Relaxed point defects in YAl7N8 (Cm)

Each is one defect in a periodic cell, named by the atoms that it adds and removes. Nearby atoms may have rearranged, and its site needn't be the most stable one. Unless it was free, the lattice is the bulk crystal's, which may come from another functional.

Ca in place of one Y atom (Al28CaN32Y3, atomic moments summing to 0.8 μB), loosely relaxed in r2SCAN:
64
Lattice="-5.0444 6.3776 5.5567 5.0444 6.3776 -5.5567 -5.1376 6.3776 -5.5599" pbc="T T T"
Al -0.076 11.14 -8.312
N -0.794 9.575 -7.547
Al -2.663 9.578 -7.39
Al -2.526 12.755 -7.368
N -0.601 12.756 -7.351
Al -2.663 15.934 -7.391
Y -5.14 12.753 -5.556
N -2.95 6.377 -5.527
Al -0.081 6.376 -5.462
N 1.941 6.378 -5.496
Al -5.146 9.546 -5.451
N -3.144 9.567 -5.492
Y -0.055 9.573 -5.544
N 2.134 9.565 -5.511
N -2.948 12.756 -5.509
Al -0.057 12.753 -5.467
N -3.145 15.942 -5.492
Al -5.146 15.964 -5.451
N -0.683 7.844 -4.471
Al -2.575 7.929 -4.548
Al 2.567 7.984 -4.536
N -5.76 8.097 -4.474
N -5.762 11.026 -4.473
Al -2.57 11.172 -4.537
Al -2.571 14.338 -4.536
N -5.76 14.483 -4.474
N -5.762 17.411 -4.47
N -0.691 11.312 -4.439
Al -5.121 7.993 -2.758
N -3.198 4.758 -2.709
Al -0.034 4.825 -2.738
N 1.889 4.815 -2.709
Al -0.034 7.931 -2.738
N 1.89 7.941 -2.709
N -3.197 7.998 -2.708
Al -5.129 11.119 -2.737
N -3.2 11.125 -2.711
Al 0.007 11.133 -2.736
Al -5.129 14.393 -2.738
N -3.201 14.387 -2.71
N -0.798 12.757 -2.157
N -0.76 6.378 -1.998
N -5.84 9.558 -1.993
Al -2.489 3.203 -1.805
N -0.557 3.195 -1.798
Al -2.633 6.378 -1.837
Al -2.49 9.554 -1.805
N -0.557 9.561 -1.797
Al -7.566 12.756 -1.79
N -5.634 12.756 -1.813
Al -2.703 12.756 -1.836
Ca -0.04 12.75 -0.083
Y -5.102 9.558 0.012
N -2.912 9.568 0.046
N -3.106 6.379 0.077
Al -2.492 4.76 1.022
Al -2.491 7.996 1.023
Al -2.481 11.149 1.022
Al -7.618 11.203 1.009
N -5.736 7.818 1.119
N -5.726 11.286 1.085
N -3.14 4.808 2.85
Al -5.036 8.001 2.822
N -3.139 7.949 2.85

Ca in place of one Y atom (Al70CaN80Y9, charge -1), loosely relaxed in r2SCAN:
160
Lattice="10.2286 -3.1888 5.5615 -4.9978 -3.1888 11.115 0 -12.7551 0" pbc="T T T"
Al -0.029 -9.587 0.102
Al -0.029 -3.168 0.102
Al 5.105 -14.318 2.826
Al 5.102 -11.196 2.825
Al 0.006 -11.132 2.803
Al 0.007 -8.009 2.818
Al 5.101 -7.936 2.823
Al 5.103 -4.815 2.825
Al 0.007 -4.746 2.817
Al 0.007 -1.625 2.802
N 1.937 -11.131 2.856
N 1.934 -8.001 2.851
N 1.933 -4.754 2.851
N 1.936 -1.624 2.856
N 4.375 -12.755 3.561
N -0.718 -9.564 3.559
N 4.373 -6.377 3.559
N -0.719 -3.192 3.558
Al 2.501 -12.756 3.725
Al 2.655 -9.57 3.748
Al 2.501 -6.377 3.727
N -0.509 -12.755 3.763
N 4.582 -9.565 3.759
N -0.508 -6.378 3.753
Al 2.652 -3.186 3.751
N 4.575 -3.19 3.759
N 2.025 -12.755 5.631
Y 5.141 -12.766 5.564
N 7.325 -12.754 5.604
Y 0.044 -9.573 5.553
N 2.236 -9.566 5.604
N 7.116 -9.565 5.631
N 2.024 -6.379 5.63
Y 5.141 -6.368 5.566
N 7.324 -6.378 5.603
Y 0.034 -3.184 5.557
N 2.224 -3.19 5.605
N 7.094 -3.188 5.632
Al 0.02 -12.755 5.652
Al 5.116 -9.567 5.655
Al 0.02 -6.378 5.651
Al 5.117 -3.189 5.657
N 4.492 -14.484 6.649
Al 2.624 -14.368 6.585
Al -2.467 -14.332 6.586
Al 7.751 -14.345 6.576
N -0.594 -14.214 6.646
N -0.594 -11.292 6.646
N 9.595 -11.287 6.647
Al -2.465 -11.178 6.582
Al 7.725 -11.181 6.582
Al 2.628 -11.145 6.583
N 4.501 -11.031 6.645
N 4.502 -8.102 6.646
Al -2.464 -7.956 6.58
Al 2.63 -7.989 6.584
Al 7.725 -7.951 6.582
N -0.591 -7.843 6.642
N 9.595 -7.846 6.645
N -0.592 -4.918 6.643
Al -2.466 -4.8 6.585
Al 2.625 -4.765 6.586
Al 7.751 -4.787 6.576
N 4.493 -4.65 6.65
N 9.591 -14.2 6.661
N 9.591 -4.932 6.66
N -3.111 -14.376 8.405
Al 5.149 -14.388 8.378
N 7.069 -14.38 8.41
Al 0.052 -14.317 8.378
N 1.978 -14.319 8.41
Al 0.054 -11.198 8.377
N 1.98 -11.19 8.409
N -3.111 -11.13 8.407
Al 5.148 -11.127 8.379
N 7.071 -11.132 8.41
N -3.109 -8.002 8.406
Al 5.148 -8.005 8.38
N 7.071 -8.002 8.409
Al 0.054 -7.937 8.376
N 1.98 -7.942 8.41
N -3.109 -4.756 8.403
Al 0.052 -4.817 8.377
N 1.977 -4.814 8.411
N 7.069 -4.751 8.41
Al 5.148 -4.747 8.379
N 4.414 -15.944 9.115
N -0.674 -12.755 9.111
N 4.418 -9.567 9.112
N -0.673 -6.378 9.11
Al 2.541 -15.944 9.291
Al 7.796 -15.944 9.31
Al -2.549 -12.759 9.286
Al 2.698 -12.757 9.312
N 4.625 -12.755 9.313
Al 7.643 -12.759 9.283
Al -2.392 -9.566 9.309
N -0.466 -9.567 9.311
Al 2.547 -9.566 9.286
Al 7.796 -9.566 9.309
Al -2.547 -6.374 9.285
Al 2.703 -6.376 9.313
N 4.627 -6.378 9.313
Al 7.641 -6.373 9.283
Al -2.401 -3.189 9.323
N -0.462 -3.189 9.301
Ca -4.974 -15.944 11.11
Y 5.179 -15.944 11.123
Y 0.077 -12.758 11.121
Y 5.182 -9.566 11.123
Y 0.081 -6.375 11.123
N -2.745 -15.945 11.159
Al 0.037 -15.945 11.214
N 2.061 -15.944 11.189
N 7.371 -15.943 11.165
N -3.014 -12.75 11.186
N 2.274 -12.755 11.163
Al 5.157 -12.755 11.214
N 7.159 -12.756 11.189
N -2.807 -9.565 11.162
Al 0.067 -9.565 11.214
N 2.07 -9.566 11.187
N 7.372 -9.568 11.161
N -3.015 -6.382 11.185
N 2.276 -6.378 11.164
Al 5.158 -6.377 11.217
N 7.162 -6.377 11.188
Al -2.426 -14.38 12.133
Al 2.667 -14.338 12.142
Al 2.672 -11.177 12.142
Al -2.419 -11.147 12.139
Al -2.417 -7.983 12.14
Al 2.677 -7.952 12.148
Al -2.425 -4.755 12.134
Al 2.672 -4.797 12.148
N -0.541 -14.475 12.214
N 4.541 -14.216 12.204
N 4.544 -11.293 12.204
N -0.544 -11.026 12.206
N -0.543 -8.106 12.207
N 4.549 -7.844 12.201
N 4.546 -4.912 12.201
N -0.54 -4.659 12.214
Al 5.189 -14.318 13.938
Al 5.192 -11.193 13.939
Al 5.186 -17.589 13.952
N 2.027 -17.507 13.972
N 2.028 -14.377 13.97
N 2.026 -11.132 13.966
N 2.025 -8.002 13.969
Al 5.188 -7.921 13.952
N 4.457 -6.378 14.646
N 4.463 -12.754 14.667
Al 2.595 -12.755 14.843
Al 2.751 -15.946 14.871
N 4.674 -15.938 14.869
Al 2.751 -9.564 14.87
N 4.674 -9.572 14.867
Al 2.621 -6.377 14.857
Y 5.23 -12.755 16.67
